Relaxed point defects in TiSn2O4 (P42/mbc)

Each is one defect in a periodic cell, named by the atoms that it adds and removes. Nearby atoms may have rearranged, and its site needn't be the most stable one. Unless it was free, the lattice is the bulk crystal's, which may come from another functional.

O in place of one Ti atom (O33Sn16Ti7, charge -1, atomic moments summing to 0.8 μB), loosely relaxed in r2SCAN:
56
Lattice="0 8.5346 -5.9222 8.5346 0 -5.9222 -8.5346 0 -5.9222" pbc="T T T"
O -3.238 7.732 -14.848
Sn 1.383 7.095 -14.434
Ti 4.345 8.532 -13.353
Ti 0.031 4.265 -13.287
O -1.514 5.606 -13.308
O 3.164 7.024 -13.317
O 1.088 5.683 -12.452
O -1.13 2.953 -12.188
Sn 2.982 5.487 -11.786
O -3.465 7.536 -11.824
O 5.283 7.692 -11.802
Sn -5.576 5.757 -11.698
Sn 1.524 1.907 -11.386
O -0.281 3.869 -11.42
Sn -1.621 6.429 -11.405
O -2.827 4.789 -10.79
O 2.608 3.504 -10.535
O -3.139 1.699 -10.358
O 7.165 5.742 -10.406
O 2.99 6.975 -10.358
O -5.719 7.254 -10.258
Sn -1.459 1.466 -9.028
O -7.466 5.022 -8.989
Sn 5.671 5.592 -8.992
Sn -5.731 2.921 -8.917
O 7.495 3.47 -8.944
Sn 1.451 7.087 -8.863
O -3.231 7.84 -8.917
O 3.314 1.001 -8.845
O -1.328 3.529 -8.597
Sn -2.914 5.029 -8.592
Sn 2.99 3.253 -8.52
O 1.48 4.992 -8.505
O 1.272 2.672 -7.497
Ti 0.035 4.299 -7.472
O -1.166 5.832 -7.519
Ti -4.247 0.004 -7.365
O -2.828 1.376 -7.42
O 5.636 1.517 -7.365
O -7.142 2.845 -7.358
O 2.881 7.164 -7.329
O -5.039 1.084 -5.968
Sn 1.141 1.258 -5.959
Sn -2.981 2.874 -5.972
Sn 5.295 3.033 -5.981
O 3.301 0.922 -5.932
O -0.853 3.271 -5.921
O 0.856 5.262 -5.876
Sn -1.093 7.237 -5.932
Ti 4.235 0.006 -4.462
O 1.345 2.749 -4.476
Ti -0.003 4.235 -4.478
Ti -4.298 0.061 -4.367
O -2.864 1.514 -4.439
O 3.202 0.781 -2.98
Sn -1.399 1.335 -2.938

O in place of one Ti atom (O33Sn16Ti7, charge -3, atomic moments summing to 0.8 μB), loosely relaxed in r2SCAN:
56
Lattice="0 8.5346 -5.9222 8.5346 0 -5.9222 -8.5346 0 -5.9222" pbc="T T T"
O -3.245 7.708 -14.858
Sn 1.334 7.115 -14.499
O 3.06 7.177 -13.351
Ti 0.045 4.293 -13.26
O -1.511 5.61 -13.286
Ti -4.231 8.522 -13.289
O 1.057 5.715 -12.485
O -1.119 2.962 -12.184
Sn 3.041 5.558 -11.875
O -3.469 7.496 -11.832
O 5.245 7.665 -11.808
Sn -5.558 5.739 -11.726
Sn 1.483 1.809 -11.434
O -0.233 3.832 -11.403
Sn -1.552 6.535 -11.402
O -2.662 4.95 -10.631
O 2.488 3.312 -10.508
O 7.166 5.734 -10.4
O 2.926 7.091 -10.37
O -3.079 1.656 -10.329
O -5.73 7.237 -10.29
Sn -1.43 1.447 -9.014
O -7.443 5.019 -9.008
Sn 5.668 5.564 -8.972
O 3.324 0.963 -8.874
Sn -5.722 2.955 -8.904
O 7.495 3.479 -8.944
Sn 1.422 7.124 -8.873
O -3.242 7.783 -8.905
Sn 2.983 3.245 -8.57
O -1.342 3.503 -8.562
O 1.371 5.032 -8.575
Sn -2.938 5.043 -8.548
O 1.244 2.679 -7.504
Ti 0.038 4.29 -7.488
O -1.202 5.824 -7.503
Ti 4.333 0.033 -7.438
O -2.778 1.301 -7.397
O 5.648 1.503 -7.376
O -7.14 2.848 -7.378
O 2.885 7.145 -7.361
O -5.022 1.048 -5.974
Sn 1.165 1.28 -5.952
Sn -2.983 2.829 -5.957
O 3.327 0.983 -5.922
Sn 5.298 3.063 -5.922
O -0.834 3.245 -5.893
O 0.861 5.258 -5.892
Sn -1.141 7.229 -5.935
Ti 4.218 0.011 -4.455
O 1.367 2.756 -4.472
Ti -0.006 4.233 -4.482
Ti -4.286 0.028 -4.359
O -2.828 1.436 -4.439
O 3.23 0.82 -2.951
Sn -1.387 1.341 -2.909

O in place of one Ti atom (O33Sn16Ti7, charge -5, atomic moments summing to 0.8 μB), loosely relaxed in r2SCAN:
56
Lattice="0 8.5346 -5.9222 8.5346 0 -5.9222 -8.5346 0 -5.9222" pbc="T T T"
Sn 1.457 7.384 -14.778
O -3.381 7.598 -14.665
Ti 0.126 4.507 -13.439
O -1.454 5.674 -13.367
O 2.916 7.204 -13.31
O -0.56 2.958 -12.67
O 0.849 5.594 -12.16
Sn 2.928 5.557 -11.888
Sn 1.165 1.944 -11.752
Sn -5.53 5.677 -11.846
Sn -1.275 7.07 -11.75
O -3.482 7.594 -11.822
O 5.183 7.569 -11.824
Sn -2.31 2.793 -11.451
O 2.099 3.225 -10.567
O -0.531 1.793 -10.544
O -1.702 5.666 -10.41
O 7.206 5.875 -10.432
O 2.896 6.986 -10.315
O -5.624 7.106 -10.305
Ti 4.242 8.48 -10.346
O -2.951 1.198 -10.104
Sn -5.49 2.938 -9.069
O 7.428 3.618 -9.112
O -7.47 5.242 -9.048
Sn 5.704 5.5 -9.002
Sn 1.34 7.116 -8.911
O 3.257 0.884 -8.836
Sn -2.889 5.517 -8.82
O -3.246 7.773 -8.829
Sn -1.321 1.26 -8.669
Sn 2.81 3.277 -8.699
O 1.237 5.038 -8.646
O -1.398 3.414 -8.522
Ti -0.091 4.256 -7.568
O 1.185 2.697 -7.488
O -6.769 3.177 -7.468
O -1.3 5.821 -7.452
Ti -4.36 0.02 -7.361
Ti 4.303 0.077 -7.411
O -3.183 1.508 -7.34
O 5.683 1.467 -7.287
O 2.727 7.168 -7.329
O 0.894 5.308 -5.952
Sn -1.187 7.309 -5.999
Sn 1.199 1.342 -5.89
Sn -3.035 2.974 -5.874
O -0.881 3.311 -5.897
O -5.25 0.946 -5.821
O 3.361 0.974 -5.837
Ti 0.021 4.347 -4.561
O 1.388 2.897 -4.487
Ti -4.304 0.092 -4.426
O -2.906 1.487 -4.395
O 3.117 0.789 -2.974
Sn -1.374 1.499 -2.856

O in place of one Sn atom (O33Sn15Ti8, charge -2), loosely relaxed in r2SCAN:
56
Lattice="0 8.5346 -5.9222 8.5346 0 -5.9222 -8.5346 0 -5.9222" pbc="T T T"
O -3.157 7.809 -14.887
Sn 1.325 7.491 -14.654
O -1.44 5.711 -13.37
Ti 4.355 8.508 -13.398
Ti 0.037 4.227 -13.347
O 3.104 7.057 -13.336
Ti -4.278 8.473 -13.344
O -0.912 3.312 -11.884
O 0.877 5.288 -11.887
Sn 3.031 5.566 -11.865
Sn -1.237 7.097 -11.83
O -3.465 7.456 -11.806
O 5.269 7.642 -11.803
Sn -5.513 5.739 -11.706
O 7.238 5.794 -10.496
O -3.019 1.601 -10.403
O 1.49 2.968 -10.374
Ti 0.113 4.097 -10.43
O -1.348 5.642 -10.352
O 2.915 7.108 -10.399
O -5.845 7.349 -10.377
O -0.415 0.007 -10.008
Sn -1.561 1.268 -9.099
O 7.501 3.516 -8.984
Sn -2.88 5.556 -8.98
Sn 5.74 5.616 -9.02
O 3.309 0.877 -8.857
Sn 2.896 3.043 -8.867
O -0.925 3.199 -8.947
O 0.999 5.105 -8.866
O -7.563 5.283 -8.939
Sn 1.393 7.244 -8.891
O -3.192 7.722 -8.948
Sn -5.644 2.964 -8.756
O -7.284 2.919 -7.545
O 2.955 7.058 -7.457
O -2.582 1.247 -7.392
O 5.768 1.407 -7.434
O 1.41 2.824 -7.417
Ti -0.002 4.288 -7.412
O -1.445 5.502 -7.449
O -4.901 1.036 -6.054
Sn 5.495 2.98 -6.089
O 3.429 0.992 -5.982
Sn -2.913 2.858 -6.027
O 0.873 5.321 -6.019
Sn -1.062 7.345 -5.989
Sn 1.247 1.459 -5.862
O -0.761 3.228 -5.897
Ti 4.226 0.001 -4.534
Ti -4.323 0.101 -4.535
O 1.537 3.025 -4.465
O -2.886 1.478 -4.447
Ti 0.059 4.381 -4.44
O 3.253 0.808 -2.971
Sn -1.33 1.31 -3.04

O in place of one Sn atom (O33Sn15Ti8, charge -4), loosely relaxed in r2SCAN:
56
Lattice="0 8.5346 -5.9222 8.5346 0 -5.9222 -8.5346 0 -5.9222" pbc="T T T"
O -0.274 8.159 -16.139
Sn 1.245 7.439 -14.759
O -3.171 7.782 -14.749
Ti 0.074 4.238 -13.379
O -1.424 5.723 -13.398
O 3.175 7.045 -13.306
Ti 4.359 8.468 -13.329
O 0.889 5.362 -11.955
O -0.833 3.332 -11.905
Sn -1.238 7.175 -11.92
Sn -2.938 2.88 -11.797
Sn 3.032 5.57 -11.839
Sn -5.603 5.733 -11.826
O -3.46 7.545 -11.827
O 5.304 7.621 -11.772
O 7.104 5.669 -10.564
O 1.598 3.121 -10.386
Ti 0.144 4.175 -10.43
O -1.304 5.758 -10.406
O 3.001 7.083 -10.36
O -2.754 1.397 -10.317
O -5.776 7.214 -10.324
Sn -2.872 5.589 -9.069
O -0.862 3.347 -9.036
O 7.511 3.48 -8.97
O -7.608 5.267 -9.025
Sn 5.691 5.624 -8.979
Sn 1.408 7.349 -8.952
Sn -5.637 2.994 -8.923
O -3.141 7.74 -8.897
O 3.291 0.854 -8.813
Sn -1.309 1.017 -8.812
Sn 2.96 3.012 -8.842
O 0.976 5.214 -8.846
O -7.167 3.001 -7.569
Ti -0.059 4.274 -7.519
O -1.549 5.41 -7.463
Ti -4.347 0.119 -7.358
O -3.067 1.52 -7.416
O 5.753 1.455 -7.39
O 1.439 2.871 -7.43
O 2.821 7.166 -7.419
O -0.796 3.175 -5.964
O 0.797 5.353 -6.017
Sn -0.988 7.288 -6.041
O -5.123 0.977 -5.88
O 3.493 0.997 -5.911
Sn 1.251 1.426 -5.946
Sn -2.959 2.957 -5.901
Ti 4.367 0.007 -4.469
Ti -4.36 0.066 -4.492
O 1.455 2.968 -4.523
Ti -0.021 4.347 -4.497
O -2.909 1.449 -4.429
O 3.213 0.842 -3.013
Sn -1.377 1.259 -2.995

O in place of one Sn atom (O33Sn15Ti8, charge -3, atomic moments summing to 0.8 μB), loosely relaxed in r2SCAN:
56
Lattice="0 8.5346 -5.9222 8.5346 0 -5.9222 -8.5346 0 -5.9222" pbc="T T T"
O -0.363 8.314 -16.098
O -3.168 7.754 -14.81
Sn 1.258 7.491 -14.723
Ti 0.047 4.249 -13.364
O -1.44 5.719 -13.379
Ti 4.344 8.502 -13.361
O 3.086 7.095 -13.319
O -0.868 3.332 -11.898
O 0.881 5.338 -11.924
Sn 3.025 5.597 -11.868
Sn -1.247 7.146 -11.875
Sn -5.573 5.744 -11.761
O -3.469 7.49 -11.799
O 5.276 7.614 -11.808
O 7.146 5.714 -10.549
O 1.546 3.04 -10.385
Ti 0.135 4.139 -10.43
O -1.323 5.71 -10.377
O 2.968 7.098 -10.374
O -5.832 7.303 -10.352
Ti 4.331 8.526 -10.412
O -2.808 1.443 -10.341
O -0.882 3.259 -9.002
O 7.498 3.502 -8.977
O -7.61 5.311 -8.994
Sn -2.883 5.569 -9.035
Sn 5.707 5.594 -8.995
Sn -1.349 1.13 -8.934
Sn 2.929 3.035 -8.855
O 0.989 5.154 -8.854
Sn 1.404 7.293 -8.921
O -3.184 7.728 -8.911
O 3.295 0.88 -8.836
Sn -5.638 2.987 -8.836
O -7.229 2.979 -7.567
Ti -0.035 4.264 -7.466
O -1.511 5.426 -7.465
Ti -4.296 0.024 -7.388
O -2.813 1.363 -7.42
O 5.749 1.445 -7.406
O 1.431 2.846 -7.42
O 2.892 7.119 -7.435
O -4.996 1.018 -5.97
Sn -2.937 2.894 -5.975
O 0.819 5.34 -6.023
Sn -1.044 7.3 -6.035
O 3.491 1.016 -5.919
Sn 1.271 1.449 -5.889
Sn 5.548 2.908 -5.929
O -0.777 3.185 -5.932
Ti -4.341 0.087 -4.504
O 1.503 3.016 -4.492
Ti 0.002 4.369 -4.474
O -2.895 1.461 -4.432
O 3.26 0.832 -2.988
Sn -1.358 1.301 -3.003

Ti in place of one O atom (O31Sn16Ti9, charge +2, atomic moments summing to 1.7 μB), loosely relaxed in r2SCAN:
56
Lattice="0 8.5346 -5.9222 8.5346 0 -5.9222 -8.5346 0 -5.9222" pbc="T T T"
Sn 1.372 7.285 -14.91
O -3.306 7.653 -14.828
Ti 4.254 8.509 -13.354
Ti 0.081 4.374 -13.268
O -1.37 5.747 -13.317
O 2.858 6.97 -13.248
Sn 1.261 1.489 -11.863
Sn -2.928 3.039 -11.87
O -0.818 3.255 -11.85
O -3.418 7.48 -11.863
O 0.887 5.604 -11.763
Sn -1.346 7.158 -11.787
O 5.123 7.443 -11.789
Ti 1.557 7.51 -11.837
Sn 3.75 5.654 -11.704
O -2.89 1.471 -10.398
O 1.435 2.957 -10.367
Ti 0.049 4.358 -10.431
O 7.019 5.574 -10.379
O -1.46 5.67 -10.365
O -5.638 7.095 -10.386
Ti -4.271 8.491 -10.372
Sn 1.643 7.214 -9.094
O -7.519 5.164 -8.98
O 3.214 0.759 -8.864
Sn -1.32 1.363 -8.915
Sn -5.662 3.032 -8.947
Sn 2.894 2.974 -8.872
O -1.032 3.485 -8.873
Sn -2.897 5.442 -8.856
O 7.506 3.42 -8.816
O 1.032 5.206 -8.822
Sn 5.647 5.495 -8.793
O -3.309 7.628 -8.798
Ti -0.011 4.38 -7.463
Ti -4.258 0.016 -7.412
O -2.832 1.355 -7.426
O 1.4 2.95 -7.405
O -1.435 5.671 -7.367
O 2.809 7.18 -7.418
O 5.516 1.399 -7.318
O -7.015 3.028 -7.348
Sn 0.832 1.63 -5.969
Sn 2.905 5.617 -5.976
O -5.044 1.009 -5.885
O -0.785 3.123 -5.939
O 0.746 5.335 -5.893
Sn -1.17 7.105 -5.861
O 3.113 0.542 -5.808
Sn -2.951 2.747 -5.849
Ti 4.389 0.115 -4.429
O -2.766 1.244 -4.386
O 1.308 2.848 -4.409
Ti -0.068 4.278 -4.343
O 3.274 0.815 -2.976
Sn -1.384 1.256 -2.793

Ti in place of one O atom (O31Sn16Ti9, charge +4), loosely relaxed in r2SCAN:
56
Lattice="0 8.5346 -5.9222 8.5346 0 -5.9222 -8.5346 0 -5.9222" pbc="T T T"
Sn 1.369 7.297 -15
O -3.299 7.664 -14.853
Ti 0.058 4.329 -13.358
O -1.372 5.708 -13.329
Ti 4.285 8.466 -13.321
O 2.786 6.952 -13.232
Sn -2.905 3.06 -11.877
O -3.4 7.489 -11.88
Ti 1.582 7.547 -11.891
Sn 1.287 1.535 -11.809
O -0.73 3.347 -11.826
O 0.96 5.581 -11.797
Sn -1.336 7.145 -11.845
O 5.088 7.443 -11.788
Sn 3.357 5.383 -11.683
O -2.897 1.487 -10.403
O 1.528 3.069 -10.373
O 7.047 5.578 -10.377
O -1.389 5.712 -10.366
O -5.603 7.055 -10.395
Ti 0.055 4.366 -10.334
Ti -4.258 8.486 -10.35
Sn 1.61 7.287 -9.059
Sn -5.638 3.01 -8.95
O 3.215 0.721 -8.866
Sn -1.334 1.35 -8.91
O -0.971 3.509 -8.936
O -7.54 5.165 -8.947
Sn -2.874 5.445 -8.891
Sn 2.93 2.935 -8.792
O 7.565 3.428 -8.776
O 1.005 5.245 -8.807
Sn 5.631 5.514 -8.832
O -3.286 7.62 -8.789
Ti -4.262 0.044 -7.395
O -2.852 1.39 -7.436
O 1.352 2.913 -7.415
Ti 0.004 4.398 -7.413
O 2.798 7.201 -7.425
O 5.506 1.38 -7.299
O -7.01 3.046 -7.342
O -1.453 5.629 -7.345
Sn 2.978 5.621 -6.017
O -5.034 1.009 -5.883
Sn 0.816 1.652 -5.923
O -0.797 3.144 -5.924
O 0.796 5.312 -5.885
Sn -1.27 7.129 -5.876
O 3.061 0.482 -5.802
Sn -2.972 2.766 -5.84
Ti 4.419 0.115 -4.431
O -2.767 1.253 -4.384
O 1.32 2.872 -4.398
Ti -0.044 4.313 -4.402
O 3.259 0.8 -2.991
Sn -1.404 1.212 -2.79

Ti in place of one O atom (O31Sn16Ti9, charge +6), loosely relaxed in r2SCAN:
56
Lattice="0 8.5346 -5.9222 8.5346 0 -5.9222 -8.5346 0 -5.9222" pbc="T T T"
Sn 1.27 7.281 -14.91
O -1.477 5.842 -13.361
Ti -0.11 4.353 -13.333
Ti -4.415 8.388 -13.334
O 2.599 7.032 -13.086
Sn -1.573 7.571 -12.143
O -0.889 3.358 -11.811
Ti 1.356 7.161 -11.776
O -3.571 7.343 -11.785
O 4.952 7.42 -11.757
O 0.682 5.432 -11.693
Sn 3.895 5.555 -11.553
O 1.471 2.777 -10.368
O 7.055 5.645 -10.412
O -5.768 7.072 -10.359
O 2.521 7.187 -10.376
O -2.959 1.432 -10.339
Ti 0.174 4.027 -10.337
Ti -4.36 8.437 -10.313
Sn -1.293 1.161 -9.073
Sn -2.857 5.505 -9.097
O -1.024 3.333 -8.975
O 0.843 5.084 -8.854
O -7.614 5.153 -8.903
Sn 5.623 5.479 -8.89
O 5.061 7.611 -8.949
O 3.173 0.732 -8.819
O -5.259 0.962 -8.772
Sn 2.918 2.904 -8.759
Sn -5.687 3.211 -8.791
O 7.411 3.507 -8.801
O -3.441 7.519 -8.76
Sn 1.123 7.189 -8.59
Ti 4.264 0.048 -7.357
O 5.612 1.321 -7.36
O 1.298 2.804 -7.414
Ti -0.15 4.156 -7.39
O -1.699 5.439 -7.383
O 2.79 7.059 -7.382
O -7.154 3.055 -7.333
O -2.471 0.821 -7.243
Sn -7.243 1.366 -6.074
Sn -2.961 2.536 -5.993
O 0.674 5.276 -5.989
Sn -1.309 7.06 -6.025
O -5.076 0.962 -5.925
O 3.356 1.028 -5.903
Sn 5.473 2.942 -5.934
O -0.804 3.085 -5.852
Sn 2.911 5.531 -5.887
Sn 1.218 1.549 -5.814
Ti 4.218 0.18 -4.351
O -2.866 1.182 -4.396
O 1.417 2.966 -4.374
Ti -0.08 4.309 -4.441
Sn -1.372 1.297 -2.904

Ti in place of one O atom (O31Sn16Ti9, charge -2), loosely relaxed in r2SCAN:
56
Lattice="0 8.5346 -5.9222 8.5346 0 -5.9222 -8.5346 0 -5.9222" pbc="T T T"
Sn 1.298 8.11 -15.154
O -3.264 7.703 -14.713
Ti -0.283 4.009 -13.463
Ti 1.824 5.923 -13.491
O -1.667 5.351 -13.291
O 3.091 7.187 -13.249
Sn -0.626 6.88 -12.209
Sn 1.153 1.384 -11.792
O -0.79 3.219 -11.766
Sn -5.584 5.659 -11.804
O -3.51 7.595 -11.83
O 5.22 7.587 -11.784
Sn -3.005 2.875 -11.723
Sn 2.868 5.11 -11.135
O -1.176 5.717 -10.364
Ti -4.263 8.514 -10.402
O -2.815 1.354 -10.289
O 1.464 2.898 -10.34
O 7.055 5.627 -10.347
O -5.632 7.087 -10.263
O 2.927 7.129 -10.263
Ti 4.24 8.51 -10.297
Ti -0.044 4.209 -10.228
Sn -2.805 5.632 -9.007
Sn -5.71 2.979 -8.875
O -7.633 4.958 -8.91
Sn 5.478 5.519 -8.929
Sn 1.347 7.276 -8.862
O -3.156 7.78 -8.87
O 3.139 0.816 -8.828
Sn 2.94 3.003 -8.757
O -1.055 3.365 -8.845
O 1.105 5.116 -8.799
Sn -1.501 1.212 -8.692
O 5.694 1.45 -7.367
O -3.08 1.526 -7.397
O -7.192 2.823 -7.409
O 1.36 2.813 -7.378
Ti -0.008 4.256 -7.367
O -1.417 5.68 -7.417
Ti -4.339 0.001 -7.313
Ti 4.376 0.001 -7.308
O 2.77 7.182 -7.329
O -0.935 3.189 -5.974
O -5.217 1.019 -5.866
O 3.463 1.043 -5.867
Sn 1.281 1.32 -5.91
Sn -3.051 2.966 -5.882
O 0.823 5.302 -5.905
Sn -1.198 7.104 -5.872
O 1.365 2.804 -4.458
Ti -0.076 4.205 -4.471
O -2.977 1.449 -4.44
O -1.178 3.244 -3.143
O 3.184 0.859 -2.97
Sn -1.467 1.107 -3.034

Ti in place of one O atom (O31Sn16Ti9, charge -4, atomic moments summing to 1.4 μB), loosely relaxed in r2SCAN:
56
Lattice="0 8.5346 -5.9222 8.5346 0 -5.9222 -8.5346 0 -5.9222" pbc="T T T"
Sn 1.261 7.218 -14.782
O -3.234 7.707 -14.821
O -1.702 5.578 -13.418
Ti -4.278 8.516 -13.36
Ti -0.021 4.514 -13.299
O 2.793 7.39 -13.261
O -0.74 3.329 -11.851
Sn 2.614 4.573 -11.901
Sn -5.594 5.639 -11.861
Sn -1.347 6.954 -11.864
O -3.403 7.507 -11.859
Sn 1.303 1.434 -11.834
Sn -2.897 2.999 -11.835
Ti 1.361 6.93 -11.845
O 5.248 7.562 -11.828
O 1.622 3.06 -10.472
O -2.846 1.501 -10.368
Ti 0 4.529 -10.419
O 7.132 5.67 -10.396
O 2.788 7.396 -10.437
O -1.678 5.591 -10.296
O -5.584 7.082 -10.323
Ti -4.257 8.486 -10.303
O -7.442 5.08 -9.083
Sn 5.497 5.58 -9.094
O 3.278 0.93 -8.989
Sn -5.603 3.006 -9.009
Sn -1.371 1.287 -8.931
O 7.482 3.397 -8.949
Sn 1.252 7.222 -8.914
O -5.272 0.928 -8.794
Sn 2.942 3.015 -8.767
O -1.043 3.397 -8.847
O -3.225 7.675 -8.848
O 1.095 5.086 -8.705
Sn -3.032 5.547 -8.714
Ti -0.045 4.209 -7.456
O -2.804 1.377 -7.405
O 5.681 1.511 -7.399
O 1.346 2.74 -7.448
O -1.42 5.647 -7.383
O 2.922 7.115 -7.435
Ti 4.274 0.038 -7.317
O -6.957 3.036 -7.327
O -5.073 1.014 -5.915
O 3.412 1.235 -5.912
Sn 1.298 1.348 -5.933
Sn -2.931 2.785 -5.876
O -0.799 3.156 -5.937
O 0.822 5.264 -5.933
Sn -1.163 7.145 -5.94
Ti 4.27 0.041 -4.533
O -2.745 1.296 -4.435
O 1.341 2.743 -4.421
Ti -0.039 4.212 -4.414
Sn -1.342 1.291 -2.88

Ti in place of one O atom (O31Sn16Ti9, charge +3, atomic moments summing to 0.8 μB), loosely relaxed in r2SCAN:
56
Lattice="0 8.5346 -5.9222 8.5346 0 -5.9222 -8.5346 0 -5.9222" pbc="T T T"
Sn 1.385 7.301 -14.917
O -3.3 7.659 -14.843
Ti 4.254 8.512 -13.358
Ti 0.077 4.367 -13.31
O -1.383 5.72 -13.331
O 2.847 6.972 -13.281
Sn -2.919 3.052 -11.866
O -3.409 7.48 -11.87
Sn 1.272 1.504 -11.839
O -0.76 3.332 -11.834
O 0.851 5.536 -11.82
Sn 3.743 5.643 -11.757
Sn -1.343 7.14 -11.816
O 5.119 7.444 -11.796
Ti 1.581 7.465 -11.822
O -2.904 1.477 -10.403
O 1.444 2.999 -10.364
O 7.032 5.571 -10.39
O -1.434 5.684 -10.351
O -5.618 7.08 -10.382
Ti -4.266 8.49 -10.369
Ti 0.04 4.365 -10.343
Sn 1.598 7.268 -9.039
O 3.216 0.764 -8.874
Sn -1.334 1.345 -8.915
Sn -5.66 3.017 -8.945
Sn 2.907 2.984 -8.856
O -0.999 3.495 -8.909
O -7.547 5.156 -8.945
Sn -2.904 5.453 -8.856
O 7.535 3.441 -8.79
O 1.006 5.206 -8.824
Sn 5.633 5.501 -8.821
O -3.296 7.635 -8.788
Ti -4.259 0.015 -7.409
O -2.841 1.362 -7.434
O 1.393 2.945 -7.405
O -7.045 3.026 -7.358
Ti -0.002 4.38 -7.41
O -1.434 5.652 -7.36
O 2.829 7.169 -7.412
O 5.508 1.408 -7.307
Sn 0.837 1.626 -5.965
Sn 2.955 5.615 -5.975
O -5.041 1.008 -5.887
O -0.791 3.139 -5.937
O 0.778 5.321 -5.884
Sn -1.194 7.117 -5.873
O 3.078 0.503 -5.806
Sn -2.976 2.743 -5.846
Ti 4.384 0.111 -4.426
O -2.762 1.238 -4.389
O 1.302 2.848 -4.405
Ti -0.068 4.279 -4.368
O 3.256 0.804 -2.979
Sn -1.4 1.238 -2.791

Ti in place of one O atom (O31Sn16Ti9, charge +1, atomic moments summing to 0.9 μB), loosely relaxed in r2SCAN:
56
Lattice="0 8.5346 -5.9222 8.5346 0 -5.9222 -8.5346 0 -5.9222" pbc="T T T"
Sn 1.309 7.316 -14.87
O -3.286 7.657 -14.813
Ti 0.075 4.372 -13.262
O -1.384 5.735 -13.32
O 2.903 6.977 -13.259
Ti 4.239 8.501 -13.348
Sn 1.265 1.474 -11.866
Sn -2.938 3.026 -11.856
O -3.418 7.474 -11.867
Ti 1.563 7.513 -11.856
O -0.829 3.246 -11.849
O 0.874 5.595 -11.781
Sn -1.349 7.15 -11.796
O 5.15 7.463 -11.781
Sn 3.778 5.671 -11.712
O -2.879 1.466 -10.384
O 1.437 2.947 -10.375
Ti 0.045 4.357 -10.442
O 7.007 5.576 -10.389
O -1.455 5.668 -10.363
O -5.631 7.104 -10.354
Ti -4.284 8.478 -10.361
Sn 1.672 7.201 -9.13
O -7.539 5.179 -8.983
O 3.219 0.775 -8.873
Sn -1.327 1.358 -8.903
Sn -5.653 3.02 -8.946
Sn 2.899 2.984 -8.879
O -1.025 3.474 -8.875
Sn -2.916 5.459 -8.854
O 7.492 3.421 -8.834
O 1.034 5.191 -8.828
Sn 5.628 5.494 -8.799
O -3.283 7.64 -8.793
Ti -0.011 4.374 -7.472
Ti -4.258 0.008 -7.412
O -2.838 1.365 -7.417
O -7.019 3.016 -7.357
O 1.412 2.955 -7.4
O -1.439 5.662 -7.373
O 2.82 7.169 -7.423
O 5.512 1.42 -7.321
Sn 0.824 1.637 -5.968
O -5.049 1.006 -5.883
O -0.787 3.122 -5.948
O 0.735 5.349 -5.902
Sn 2.893 5.632 -5.947
Sn -1.125 7.102 -5.867
O 3.114 0.547 -5.803
Sn -2.951 2.746 -5.832
Ti 4.386 0.095 -4.438
O -2.75 1.234 -4.396
O 1.312 2.862 -4.41
Ti -0.073 4.281 -4.332
O 3.267 0.814 -2.966
Sn -1.397 1.251 -2.787

Ti in place of one O atom (O31Sn16Ti9, charge +5, atomic moments summing to 0.8 μB), loosely relaxed in r2SCAN:
56
Lattice="0 8.5346 -5.9222 8.5346 0 -5.9222 -8.5346 0 -5.9222" pbc="T T T"
Sn 1.355 7.308 -15.069
O -3.314 7.671 -14.855
Ti -0.036 4.364 -13.396
O 2.707 7.072 -13.36
O -1.389 5.697 -13.34
Ti 4.279 8.42 -13.295
Sn -2.886 3.066 -11.902
Sn -1.38 7.184 -11.869
O -3.434 7.479 -11.917
Ti 1.653 7.505 -11.91
Sn 1.306 1.581 -11.786
O -0.671 3.352 -11.81
Sn 2.91 4.57 -11.789
O 5.173 7.557 -11.783
O 0.926 5.611 -11.749
O -2.86 1.54 -10.383
O 1.728 3.234 -10.449
O 7.042 5.535 -10.383
O -1.431 5.729 -10.363
O -5.549 7.031 -10.387
Ti -0.025 4.46 -10.323
Ti -4.267 8.49 -10.341
Sn -5.607 3.005 -9.082
O -7.569 5.154 -8.95
O 3.243 0.766 -8.903
Sn -1.318 1.361 -8.882
O -0.937 3.513 -8.936
Sn 5.581 5.517 -8.882
Sn 1.481 7.382 -8.949
O 0.969 5.306 -8.799
Sn -2.918 5.465 -8.817
O -3.274 7.617 -8.762
Sn 3.019 2.932 -8.7
O 7.579 3.372 -8.733
Ti -4.281 0.08 -7.395
O -2.856 1.405 -7.429
O 1.365 2.921 -7.433
Ti 0.017 4.406 -7.421
O 2.739 7.264 -7.387
O 5.478 1.404 -7.323
O -1.439 5.635 -7.327
O -6.777 3.242 -7.226
Sn 0.8 1.624 -5.977
Sn 3.042 5.65 -6.046
O -5.033 1.03 -5.86
O -0.794 3.124 -5.95
O 0.829 5.272 -5.86
Sn -2.914 2.739 -5.807
Sn -1.236 7.125 -5.848
O 3.075 0.42 -5.731
Ti 4.49 0.148 -4.429
O -2.694 1.185 -4.412
O 1.254 2.78 -4.37
Ti -0.02 4.309 -4.43
O 3.269 0.837 -2.981
Sn -1.428 1.158 -2.757
